Relaxed structures: amorphous SiO2/HfO2 with an oxide layer of 50% Ga and 50% P

Each slab has the added oxide between SiO2 below and HfO2 above. Learned potentials melted, quenched and relaxed it. DFT then relaxed only its middle, for up to 12 steps.

A slab (Ga4Hf24O112P4Si24), relaxed in r2SCAN:
168
Lattice="10.5 0 0 0 10.5 0 0 0 30" pbc="T T F"
O 3.506 0.895 5.459
O 6.03 0.002 5.586
O 0.724 1.404 5.609
O 8.492 1.073 5.687
O 3.828 8.836 5.898
Si 4.524 10.298 6.122
Si 2.151 1.126 6.342
Si 7.138 0.727 6.532
Si 9.848 1.529 6.467
O 7.426 4.479 6.516
O 1.508 7.546 6.46
O 4.62 3.964 6.571
O 1.972 4.996 6.668
O 9.909 5.659 6.75
O 9.697 3.078 6.873
Si 2.565 8.672 6.942
O 6.497 2.115 7.103
Si 0.924 6.165 7.134
O 1.912 10.171 7.064
O 2.488 2.455 7.238
Si 6.124 3.7 7.174
Si 3.104 3.962 7.239
Si 8.919 4.444 7.221
O 7.571 10.186 7.716
O 4.598 0.019 7.76
O 9.974 0.565 7.78
O 3.237 8.404 8.417
Si 8.942 10.105 8.598
O 6.092 4.233 8.718
O 3.309 4.565 8.704
O 0.801 6.593 8.703
O 8.658 4.427 8.84
O 9.435 8.549 8.832
Si 4.135 9.627 9.045
O 7.225 6.775 9.249
Si 4.706 4.701 9.556
O 5.472 8.878 9.631
Si 10.46 7.608 9.658
Si 8.254 5.662 9.867
O 4.78 6.287 9.883
O 8.922 0.136 10.091
Si 5.941 7.396 10.066
O 3.209 10.155 10.271
O 9.511 6.52 10.451
O 0.917 8.637 10.478
O 7.597 2.255 10.629
O 4.799 3.767 10.851
Si 8.563 1.161 11.249
O 7.438 5.078 11.245
Si 2.082 9.475 11.278
Ga 6.432 3.295 11.45
O 6.373 7.439 11.641
O 9.887 1.727 11.974
O 1.53 0.237 12.146
O 2.761 8.323 12.23
O 7.697 0.2 12.296
Si 6.932 6.176 12.478
O 1.624 2.943 12.736
O 2.543 5.629 12.724
Si 0.789 1.543 12.807
Si 2.081 7.129 13.118
O 0.497 7.251 13.079
O 6.479 3.038 13.241
O 8.198 6.51 13.348
O 5.773 5.52 13.383
Si 2.451 4.154 13.506
O 3.963 3.6 13.591
P 8.004 10.296 13.748
O 9.169 9.331 13.837
Si 5.447 4.021 13.972
O 0.385 1.202 14.361
Hf 9.567 7.329 14.415
O 6.779 9.66 14.381
O 8.298 1.129 14.482
O 2.434 7.521 14.724
O 9.768 3.496 14.802
O 1.962 4.506 14.968
Si 9.61 1.947 15.107
O 5.555 3.989 15.615
O 10.297 6.029 15.779
O 2.716 9.739 15.817
P 2.042 8.378 15.934
O 0.463 8.73 15.908
Ga 0.468 4.277 15.969
O 8.28 7.563 16.089
O 3.804 2.134 16.18
O 7.656 4.986 16.341
O 5.071 8.566 16.439
Hf 6.952 9.013 16.35
O 9.335 1.859 16.695
Hf 4.272 0.093 16.813
O 6.302 0.472 16.804
P 6.246 4.694 16.806
O 1.495 2.955 17.039
O 5.467 5.982 17.108
O 8.772 9.838 17.139
O 2.272 7.604 17.214
P 2.925 2.628 17.328
Hf 8.97 6.092 17.433
Si 10.192 9.121 17.389
Ga 7.961 1.121 17.538
O 10.121 4.504 17.914
O 6.321 3.772 18.044
O 3.06 1.3 18.198
O 10.183 7.676 18.205
O 0.622 10.022 18.299
O 3.487 3.648 18.408
Hf 5.044 7.525 18.427
O 3.979 9.441 18.389
O 6.72 8.65 18.495
O 7.876 5.907 19.078
Ga 1.402 7.351 19.056
O 7.499 1.096 19.25
O 3.281 7.201 19.522
O 10.381 1.905 19.63
O 1.377 5.613 19.675
Hf 0.001 3.845 19.776
O 5.267 5.869 19.783
Hf 6.837 4.526 19.958
Hf 3.539 2.01 20.112
Hf 3.366 5.137 20.125
Hf 6.896 9.96 20.111
Hf 0.139 0.059 20.177
O 4.88 0.605 20.259
Hf 3.406 9.448 20.256
O 2.12 0.614 20.5
O 1.458 8.659 20.516
O 8.796 9.417 20.542
O 1.986 3.427 20.639
O 4.952 3.489 20.646
O 8.65 3.735 20.605
O 5.243 8.604 20.653
O 3.441 4.775 22.27
O 6.946 4.774 22.266
O 10.456 4.774 22.27
O 3.45 10.023 22.278
O 6.953 10.024 22.279
O 10.454 10.025 22.274
O 3.453 2.247 22.47
O 6.957 2.249 22.468
O 10.455 2.248 22.472
O 3.448 7.499 22.471
O 6.95 7.498 22.462
O 10.449 7.499 22.465
Hf 1.703 3.365 22.758
Hf 5.203 3.364 22.752
Hf 8.706 3.363 22.755
Hf 1.699 8.616 22.758
Hf 5.2 8.616 22.762
Hf 8.701 8.616 22.758
Hf 3.454 0.778 23.861
Hf 6.955 0.781 23.861
Hf 10.455 0.777 23.862
Hf 3.446 6.026 23.855
Hf 6.948 6.028 23.851
Hf 10.449 6.03 23.855
O 1.699 4.736 24.232
O 5.196 4.735 24.221
O 8.699 4.737 24.222
O 1.702 9.985 24.233
O 5.203 9.986 24.234
O 8.708 9.985 24.231
O 1.706 1.927 24.288
O 5.207 1.928 24.281
O 8.704 1.928 24.288
O 1.695 7.178 24.285
O 5.201 7.175 24.283
O 8.696 7.178 24.282

A slab (Ga4Hf24O112P4Si24), relaxed in r2SCAN:
168
Lattice="10.5 0 0 0 10.5 0 0 0 30" pbc="T T F"
O 4.682 3.587 5.47
O 5.248 6.187 5.547
O 3.889 1.062 5.554
O 7.399 4.626 5.582
O 4.439 8.883 5.644
O 2.062 2.992 5.907
O 0.279 1.008 5.987
Si 5.783 4.693 5.965
Si 3.622 2.554 6.193
O 9.86 3.636 6.158
O 8.658 9.953 6.243
O 9.553 6.292 6.316
Si 5.192 7.603 6.342
Si 4.602 10.347 6.351
O 6.201 0.14 6.519
Si 0.587 2.57 6.479
Si 8.778 4.847 6.482
O 6.732 8.081 6.619
O 0.325 8.695 6.753
Si 10.162 10.208 6.784
Si 7.301 9.563 7.021
Si 10.303 7.266 7.407
O 5.727 4.439 7.558
O 4.367 7.405 7.712
O 3.867 2.398 7.813
O 4.069 10.345 7.896
O 8.222 4.952 8.029
O 1.017 6.368 8.023
O 0.714 2.523 8.094
O 10.142 0.188 8.338
O 7.586 9.566 8.624
Si 6.739 4.906 8.715
O 9.318 7.638 8.652
Si 4.22 1.172 8.838
Si 10.347 1.604 9.105
Si 4.479 6.776 9.186
O 3.242 5.716 9.336
O 5.98 6.191 9.327
O 8.943 2.348 9.415
O 5.689 1.335 9.549
Si 1.639 5.957 9.467
Si 8.5 8.646 9.613
O 6.855 3.899 9.938
O 3.211 1 10.091
O 0.957 4.651 10.189
O 4.286 7.891 10.322
O 0.596 1.395 10.492
O 1.335 7.213 10.458
Si 8.139 3.169 10.558
O 9.481 9.474 10.628
O 7.532 7.863 10.668
Si 6.16 1.173 11.116
O 9.068 4.293 11.273
O 6.555 10.144 11.368
O 7.435 2.084 11.54
Si 0.157 4.47 11.613
Si 3.471 0.753 11.686
Si 4.103 8.184 11.899
Si 6.967 8.704 11.949
O 3.601 9.695 12.03
O 4.865 1.513 12.05
Si 0.699 1.553 12.089
Si 1.324 7.177 12.084
Si 9.732 9.444 12.242
O 2.221 1.287 12.532
O 0.457 3.113 12.453
O 0.584 5.77 12.503
O 2.901 7.264 12.54
O 5.607 8.029 12.556
O 0.434 8.418 12.611
O 10.181 0.442 12.723
O 8.306 8.923 12.912
O 6.108 5.39 14.299
O 6.95 0.154 14.624
O 3.926 0.382 14.885
O 6.843 7.622 15.102
Ga 6.804 4.069 15.378
P 5.916 6.482 15.399
O 2.351 8.876 15.416
Ga 5.62 0.944 15.466
O 5.447 2.831 15.535
Ga 7.646 9.228 15.521
O 4.474 6.893 15.605
O 9.388 8.568 15.839
O 8.302 3.353 15.933
P 3.163 10.063 15.919
O 6.415 5.628 16.655
O 2.723 3.089 16.831
O 0.418 4.059 16.813
O 2.502 5.546 16.823
O 2.393 0.454 16.919
Hf 2.988 7.515 16.938
O 4.181 9.341 16.882
Ga 4.507 2.928 17.138
O 0.784 7.437 17.091
P 10.022 8.272 17.192
O 7.101 9.644 17.174
P 1.847 4.261 17.26
O 5.073 1.179 17.477
Hf 9.171 3.332 17.673
O 10.4 9.644 17.874
O 8.414 1.483 18.194
O 9.024 7.64 18.212
O 5.171 3.938 18.487
O 8.207 4.734 18.549
Hf 6.723 0.328 18.616
O 4.7 6.82 18.572
Hf 3.427 0.085 18.689
O 2.578 8.63 18.652
O 1.834 4.305 18.835
Hf 6.413 5.541 18.87
O 0.035 2.362 19.112
Hf 9.874 0.429 19.24
O 5.182 9.646 19.33
O 3.428 1.964 19.583
O 1.461 0.405 19.768
O 8.099 9.834 19.813
O 6.258 1.612 20.164
O 6.819 7.255 20.159
Hf 4.734 7.94 20.225
Hf 8.723 7.977 20.211
Hf 1.618 2.598 20.323
O 0.198 7.102 20.276
Hf 5.067 3.049 20.389
Hf 1.547 5.611 20.427
Hf 1.577 8.75 20.406
O 6.339 4.589 20.702
O 2.931 7.034 20.685
O 0.218 4.242 20.922
O 3.097 4.16 20.943
O 10.205 9.525 20.867
O 3.35 9.573 20.931
O 1.526 2.995 22.512
O 5.025 2.994 22.511
O 8.52 2.996 22.514
O 1.536 8.245 22.508
O 5.037 8.244 22.513
O 8.531 8.246 22.509
O 1.528 0.274 22.702
O 5.03 0.273 22.709
O 8.528 0.277 22.706
O 1.53 5.523 22.706
O 5.032 5.524 22.708
O 8.531 5.524 22.707
Hf 3.279 4.41 22.993
Hf 6.779 4.409 22.996
Hf 10.278 4.41 22.995
Hf 3.279 9.66 22.992
Hf 6.78 9.66 22.995
Hf 10.278 9.661 22.988
Hf 1.526 1.746 24.095
Hf 5.026 1.748 24.097
Hf 8.526 1.746 24.099
Hf 1.532 6.998 24.094
Hf 5.034 6.997 24.098
Hf 8.533 6.997 24.096
O 3.274 0.602 24.518
O 6.777 0.599 24.523
O 10.278 0.599 24.519
O 3.275 3.045 24.469
O 6.769 3.042 24.472
O 10.271 3.042 24.468
O 6.783 5.85 24.523
O 3.281 5.854 24.518
O 10.283 5.851 24.522
O 3.284 8.296 24.469
O 6.785 8.293 24.471
O 10.282 8.293 24.461

A slab (Ga4Hf24O112P4Si24), relaxed in r2SCAN:
168
Lattice="10.5 0 0 0 10.5 0 0 0 30" pbc="T T F"
O 6.337 0.711 5.548
O 6.951 3.549 5.478
O 4.456 2.57 5.849
O 8.089 6.135 5.804
O 9.718 8.455 5.861
Si 6.037 2.273 5.989
O 7.079 8.586 6.03
O 1.895 8.942 6.012
O 0.237 0.528 6.155
Si 8.378 7.651 6.396
O 2.039 2.406 6.485
Si 7.242 4.876 6.45
O 3.613 6.975 6.54
Si 0.393 9.435 6.454
O 4.548 9.423 6.519
Si 6.135 9.835 6.469
O 5.799 5.492 6.844
Si 3.227 8.515 6.867
O 9.952 2.892 6.976
Si 0.662 1.818 7.061
Si 3.451 2.865 7.104
O 3.433 4.455 7.386
Si 4.321 5.8 7.41
O 6.229 2.314 7.587
O 8.01 4.345 7.795
O 8.595 7.397 7.983
O 6.647 10.227 7.967
O 0.296 9.447 8.067
Si 8.977 3.139 8.259
O 2.76 8.645 8.441
O 3.767 2.085 8.522
Si 6.831 1.205 8.588
O 0.946 1.65 8.672
O 8.358 1.677 8.69
O 4.397 6.359 8.906
Si 1.286 8.733 9.129
O 0.512 7.299 9.305
Si 9.386 7.198 9.388
O 9.757 3.339 9.66
O 5.879 1.295 9.912
Si 4.342 1.835 10.025
Si 0.576 2.488 10.035
O 9.064 5.769 9.988
Si 4.976 6.337 10.407
O 8.863 8.388 10.402
O 6.297 5.46 10.625
O 1.448 9.409 10.555
O 3.318 0.774 10.688
O 1.405 3.714 10.736
O 5.248 7.867 10.921
O 4.386 3.106 11.031
O 0.697 1.317 11.161
Si 1.911 0.247 11.297
Ga 7.942 5.489 11.335
O 3.797 5.669 11.327
Si 8.673 8.372 12.011
Si 3.979 4.249 12.089
Si 1.175 4.251 12.264
O 7.235 9.093 12.304
Si 5.791 8.36 12.363
O 8.185 4.077 12.506
O 0.716 5.75 12.482
O 8.562 6.791 12.536
O 2.186 10.371 12.839
O 2.619 3.915 12.923
O 9.971 8.752 12.892
O 0.004 3.268 13.028
O 4.693 9.35 13.003
O 5.099 4.496 13.25
O 6.035 7.029 13.28
Ga 10.351 7.021 13.452
P 9.108 3.624 13.602
Si 3.436 10.004 13.757
O 8.367 2.269 14.068
Si 5.337 5.843 14.107
O 3.946 0.81 14.533
O 3.884 6.582 14.464
O 9.275 4.501 14.815
O 2.838 8.825 14.8
O 0.132 6.805 15.219
O 6.849 0.697 15.389
P 7.952 1.725 15.494
O 6.069 5.442 15.469
P 3.703 7.731 15.488
O 2.035 2.164 15.781
Si 3.55 1.595 15.916
O 5.026 8.391 15.874
O 9.226 1.146 16.078
O 4.546 2.818 16.201
O 7.503 2.938 16.372
Ga 5.851 3.971 16.464
Hf 10.152 5.5 16.539
O 2.999 7.07 16.645
Hf 6.077 9.87 16.915
O 3.712 0.371 17.02
O 8.01 9.226 17.054
Ga 0.947 2.288 17.179
O 10.112 3.513 17.347
O 8.604 6.123 17.552
O 0.732 0.568 17.842
Hf 9.281 0.077 17.866
O 6.105 0.894 18.132
O 6.315 4.456 18.216
O 0.947 5.737 18.168
O 1.326 8.538 18.432
O 2.493 2.338 18.516
O 6.221 8.484 18.524
Hf 8.182 3.398 18.58
O 3.441 4.766 18.7
Hf 2.713 6.908 18.651
O 3.706 8.683 18.687
Hf 2.566 10.343 18.704
Hf 8.046 7.574 18.806
O 8.53 1.53 18.87
P 2.995 3.47 19.41
O 9.161 9.243 19.375
O 9.308 4.061 19.946
O 4.201 0.146 20.046
Hf 5.82 1.372 20.037
Hf 5.54 5.072 20.022
O 4.354 6.725 20.026
Hf 0.251 5.275 20.075
O 9.579 6.892 20.067
O 4.282 3.077 20.163
Hf 0.367 8.555 20.162
Hf 5.131 8.742 20.151
O 6.919 6.61 20.313
O 6.835 3.252 20.395
O 1.843 3.767 20.397
O 1.677 6.867 20.52
O 1.593 10.154 20.518
O 6.705 10.185 20.608
O 0.461 1.539 22.189
O 5.71 1.54 22.196
O 0.461 5.04 22.191
O 5.71 5.039 22.197
O 0.462 8.539 22.191
O 5.711 8.539 22.196
O 2.988 1.534 22.391
O 8.236 1.535 22.392
O 2.988 5.035 22.39
O 8.237 5.036 22.391
O 2.99 8.535 22.388
O 8.239 8.534 22.392
Hf 1.876 3.285 22.674
Hf 7.125 3.285 22.68
Hf 1.876 6.785 22.674
Hf 7.125 6.785 22.68
Hf 1.877 10.284 22.675
Hf 7.126 10.284 22.68
Hf 4.461 1.533 23.781
Hf 9.713 1.534 23.775
Hf 4.46 5.034 23.78
Hf 9.712 5.034 23.776
Hf 4.461 8.533 23.779
Hf 9.713 8.533 23.778
O 0.508 3.286 24.146
O 0.509 6.787 24.148
O 0.508 10.288 24.148
O 3.316 3.285 24.202
O 5.757 3.286 24.154
O 8.568 3.285 24.202
O 3.315 6.784 24.201
O 5.756 6.787 24.154
O 8.568 6.784 24.205
O 3.316 10.284 24.203
O 5.757 10.286 24.152
O 8.568 10.284 24.203

A slab (Ga4Hf24O112P4Si24), relaxed in r2SCAN:
168
Lattice="10.5 0 0 0 10.5 0 0 0 30" pbc="T T F"
O 7.549 8.555 5.457
O 9.002 6.321 5.638
O 10.416 8.448 5.593
O 5.518 10.246 5.801
O 6.22 2.295 5.988
Si 8.935 7.883 5.998
O 3.552 1.296 6.098
O 8.865 1.651 6.181
O 2.268 9.375 6.21
O 0.997 1.225 6.326
O 2.024 6.709 6.25
O 8.237 4.099 6.448
O 0.493 4.634 6.396
Si 5.123 1.172 6.478
Si 1.264 8.144 6.497
Si 6.49 9.203 6.535
Si 2.34 0.419 6.732
Si 7.66 2.62 6.7
Si 9.44 5.14 6.666
Si 1.809 5.321 7.117
Si 10.136 1.412 7.151
O 3.163 4.462 7.419
O 5.609 8.139 7.391
O 8.773 8.165 7.606
O 7.305 10.165 7.584
O 9.89 0.076 8.03
O 0.75 8.021 8.046
O 5.156 1.197 8.116
O 9.471 5.821 8.144
O 10.246 2.674 8.18
O 2.434 0.303 8.342
O 7.465 2.416 8.304
Si 8.641 9.618 8.308
O 1.423 5.681 8.67
O 5.323 3.706 8.816
Si 4.047 4.688 8.811
O 4.529 6.225 8.822
Si 0.167 6.698 8.842
Si 5.025 7.752 8.867
Si 6.013 2.256 9.013
O 3.753 8.69 9.283
Si 2.833 9.98 9.667
Si 10.306 2.831 9.776
O 6.266 7.822 9.923
O 8.45 9.414 9.874
O 1.342 2.538 10.248
O 3.297 4.337 10.205
O 10.318 7.131 10.324
O 9.938 4.288 10.423
O 9.291 1.796 10.492
O 1.464 9.686 10.519
O 3.731 0.427 10.62
O 6.157 1.801 10.553
Si 7.34 8.664 10.791
Si 2.341 3.458 11.15
O 6.515 9.815 11.517
Si 9.816 7.358 11.842
O 8.244 7.793 11.82
Si 6.378 0.868 11.874
Si 10.331 4.467 12.017
Si 9.268 1.679 12.119
O 3.149 2.479 12.14
O 1.456 4.452 12.079
Si 0.989 9.901 12.076
Si 3.532 0.909 12.153
O 10.327 0.491 12.423
O 0.317 8.463 12.515
O 7.746 1.367 12.6
O 9.855 5.904 12.584
O 9.721 3.132 12.741
O 5.03 0.865 12.831
O 2.364 10.463 12.803
O 4.33 8.165 13.024
Ga 4.151 6.523 13.652
O 5.477 5.258 13.944
O 6.814 9.458 14.32
Ga 5.032 8.954 14.49
O 2.812 6.003 14.636
O 7.64 5.773 15.09
P 6.128 5.821 15.238
O 5.525 7.267 15.361
O 8.696 0.066 15.463
O 1.586 0.578 15.508
P 7.736 9.289 15.531
O 1.915 3.265 15.591
O 8.676 8.116 15.573
O 3.848 9.828 15.656
O 0.304 5.543 15.925
O 9.9 2.142 16.124
Hf 2.184 5.1 16.172
P 2.449 10.093 16.261
Hf 9.118 6.224 16.444
O 5.728 5.093 16.518
O 1.76 8.732 16.503
P 8.931 1.112 16.63
O 6.86 9.365 16.767
O 7.553 1.639 16.997
Hf 1.323 2.169 17.017
O 2.49 0.361 17.656
O 9.62 0.369 17.808
O 8.349 4.976 17.784
O 2.695 3.749 17.95
O 10.03 7.284 18.045
O 2.082 6.304 18.055
Ga 1.229 7.99 18.09
O 0.176 3.449 18.345
O 4.878 6.962 18.282
O 4.883 10.493 18.29
O 5.518 3.379 18.529
Hf 5.972 8.731 18.52
Hf 6.268 1.489 18.642
Hf 6.344 5.334 18.562
O 7.366 7.282 18.733
Ga 1.301 4.784 18.994
O 2.367 8.64 19.43
O 7.237 10.105 19.358
Hf 3.44 0.042 19.73
O 7.849 2.024 19.686
Hf 9.104 3.556 19.725
Hf 9.1 0.138 19.836
O 2.557 1.787 19.778
Hf 3.789 3.387 19.76
Hf 3.578 6.861 19.808
Hf 8.998 6.858 19.796
O 7.762 5.107 20.132
O 5.044 5.3 20.224
O 10.362 5.32 20.184
O 9.894 8.76 20.222
O 5.01 1.615 20.299
O 10.217 1.745 20.333
O 2.584 5.074 20.261
O 4.856 8.68 20.266
O 3.805 3.486 21.919
O 9.057 3.489 21.909
O 3.806 6.983 21.918
O 9.057 6.981 21.909
O 3.81 10.482 21.917
O 9.06 10.481 21.909
O 1.085 3.477 22.111
O 6.332 3.482 22.114
O 1.085 6.977 22.113
O 6.334 6.98 22.114
O 1.087 10.478 22.108
O 6.335 10.48 22.11
Hf 5.222 1.73 22.402
Hf 10.475 1.727 22.393
Hf 5.22 5.231 22.404
Hf 10.471 5.228 22.396
Hf 5.223 8.731 22.402
Hf 10.474 8.726 22.393
Hf 2.555 3.476 23.503
Hf 7.809 3.481 23.496
Hf 2.557 6.976 23.503
Hf 7.811 6.979 23.497
Hf 2.557 10.476 23.5
Hf 7.811 10.479 23.494
O 1.41 1.725 23.924
O 3.853 1.73 23.874
O 6.665 1.729 23.924
O 9.104 1.732 23.863
O 1.409 5.225 23.926
O 3.85 5.231 23.877
O 6.663 5.23 23.927
O 9.103 5.233 23.87
O 1.41 8.729 23.924
O 3.852 8.729 23.874
O 6.664 8.732 23.925
O 9.105 8.729 23.865

A slab (Ga4Hf24O112P4Si24), relaxed in r2SCAN:
168
Lattice="10.5 0 0 0 10.5 0 0 0 30" pbc="T T F"
O 5.884 4.93 5.498
O 6.747 2.186 5.584
O 7.482 9.965 5.651
O 4.007 6.961 5.783
O 6.456 7.503 5.796
O 4.28 2.982 5.947
O 2.08 8.963 5.991
O 2.395 1.121 6.066
O 1.597 6.34 6.12
Si 5.82 3.424 6.154
O 1.711 3.65 6.15
Si 5.43 6.338 6.226
Si 7.099 0.85 6.451
Si 2.645 7.499 6.472
O 8.898 7.745 6.509
Si 7.484 8.54 6.462
Si 2.865 2.581 6.587
O 9.919 5.189 6.57
Si 1.023 4.974 6.761
Si 1.762 10.338 6.821
O 0.201 0.15 7.151
O 5.765 0.5 7.35
Si 9.241 6.435 7.399
O 8.332 1.097 7.471
O 6.34 3.605 7.695
O 5.428 6.012 7.841
O 7.07 8.876 8.01
O 7.943 5.783 8.09
O 2.886 7.628 8.077
O 3.097 2.569 8.187
Si 9.657 0.679 8.281
O 2.472 10.2 8.265
O 1.308 4.886 8.363
Si 6.574 5.019 8.478
O 10.321 6.966 8.52
Si 6.027 9.979 8.601
Si 3.154 8.936 8.999
O 10.076 2.051 9.075
O 4.735 9.194 9.129
Si 0.549 5.83 9.477
O 9.533 10.029 9.451
O 6.664 0.323 9.803
Si 3.136 2.573 9.773
O 6.495 4.766 10.043
O 3.601 1.137 10.396
O 1.7 2.995 10.367
O 9.942 5.138 10.41
O 2.509 8.81 10.442
Si 0.271 2.3 10.518
O 4.098 3.678 10.485
O 1.701 6.343 10.507
Si 9.813 10.219 11.06
O 0.482 0.84 11.156
Si 6.903 0.817 11.315
O 7.003 2.451 11.336
Si 6.857 4.059 11.432
O 8.376 0.181 11.712
O 9.96 3.038 11.659
O 0.239 9.062 11.799
Si 1.895 9.051 11.889
Si 3.927 0.872 11.978
Si 9.707 4.59 12.026
O 5.503 0.457 12.123
Si 4.003 3.851 12.109
O 8.086 4.83 12.073
Si 1.807 6.134 12.102
O 3.013 5.092 12.445
O 5.561 4.361 12.494
O 2.855 10.237 12.543
O 3.697 2.353 12.695
O 0.41 5.566 12.681
O 2.181 7.641 12.758
O 6.647 6.868 13.06
O 7.268 9.239 13.796
O 9.431 3.907 13.857
O 8.996 7.334 13.947
P 7.526 7.808 13.923
Hf 5.63 5.621 14.363
O 4.126 4.364 14.737
O 4.361 7.077 15.115
O 6.934 1.409 15.213
O 1.619 6.317 15.187
Ga 10.372 7.102 15.2
Ga 2.576 7.893 15.231
P 9.867 3.94 15.284
O 0.896 8.799 15.341
O 6.915 7.245 15.399
O 0.852 3.613 15.471
O 6.964 4.719 15.55
Hf 2.573 4.609 15.877
O 9.603 5.378 15.884
Ga 7.173 3.008 16.097
O 8.689 10.211 16.064
P 7.289 0.291 16.217
O 9.057 2.973 16.181
O 6.127 9.814 16.273
O 3.428 8.94 16.499
Hf 5.316 8.007 16.734
O 9.535 7.65 16.843
Hf 7.968 6.297 16.991
Hf 10.385 9.526 17.035
O 3.126 2.965 17.145
O 5.71 3.086 17.408
O 3.003 5.548 17.537
O 1.426 0.501 17.606
O 7.346 1.081 17.595
O 5.823 6.074 17.672
O 7.241 8.046 17.873
P 4.342 2.585 17.98
O 4.25 1.115 18.344
O 8.067 4.712 18.306
O 1.218 8.482 18.29
Hf 2.953 9.823 18.28
O 0.568 4.529 18.507
O 4.662 8.634 18.71
O 9.669 0.024 18.82
O 4.317 3.591 19.225
Hf 6.197 4.63 19.2
Hf 2.389 4.686 19.173
Hf 8.068 1.165 19.44
Hf 0.793 1.234 19.477
Hf 6.365 8.214 19.599
O 9.65 2.456 19.717
Hf 9.58 4.576 19.71
Ga 0.589 7.575 19.733
O 9.632 6.546 19.77
O 1.919 2.809 20.021
O 7.128 2.955 20.003
O 6.845 6.313 20.118
O 2.022 6.404 20.095
O 7.231 9.934 20.076
O 2.033 10.163 20.059
O 5.827 1.148 21.684
O 0.576 1.15 21.682
O 0.572 4.638 21.692
O 5.823 4.637 21.686
O 0.575 8.136 21.681
O 5.826 8.138 21.679
O 3.101 1.14 21.873
O 8.351 1.144 21.88
O 3.097 4.636 21.886
O 8.348 4.641 21.889
O 3.097 8.134 21.87
O 8.348 8.142 21.877
Hf 1.981 2.888 22.172
Hf 7.233 2.891 22.174
Hf 1.98 6.385 22.171
Hf 7.233 6.39 22.168
Hf 1.985 9.888 22.159
Hf 7.235 9.892 22.167
Hf 4.567 1.137 23.263
Hf 9.82 1.141 23.267
Hf 4.568 4.635 23.269
Hf 9.816 4.64 23.275
Hf 4.566 8.135 23.258
Hf 9.817 8.141 23.264
O 0.609 2.887 23.646
O 5.857 2.889 23.643
O 0.607 6.392 23.643
O 5.856 6.389 23.635
O 0.608 9.892 23.626
O 5.856 9.889 23.631
O 3.417 2.883 23.698
O 8.669 2.89 23.702
O 3.418 6.39 23.695
O 8.667 6.396 23.697
O 3.418 9.885 23.684
O 8.669 9.891 23.695
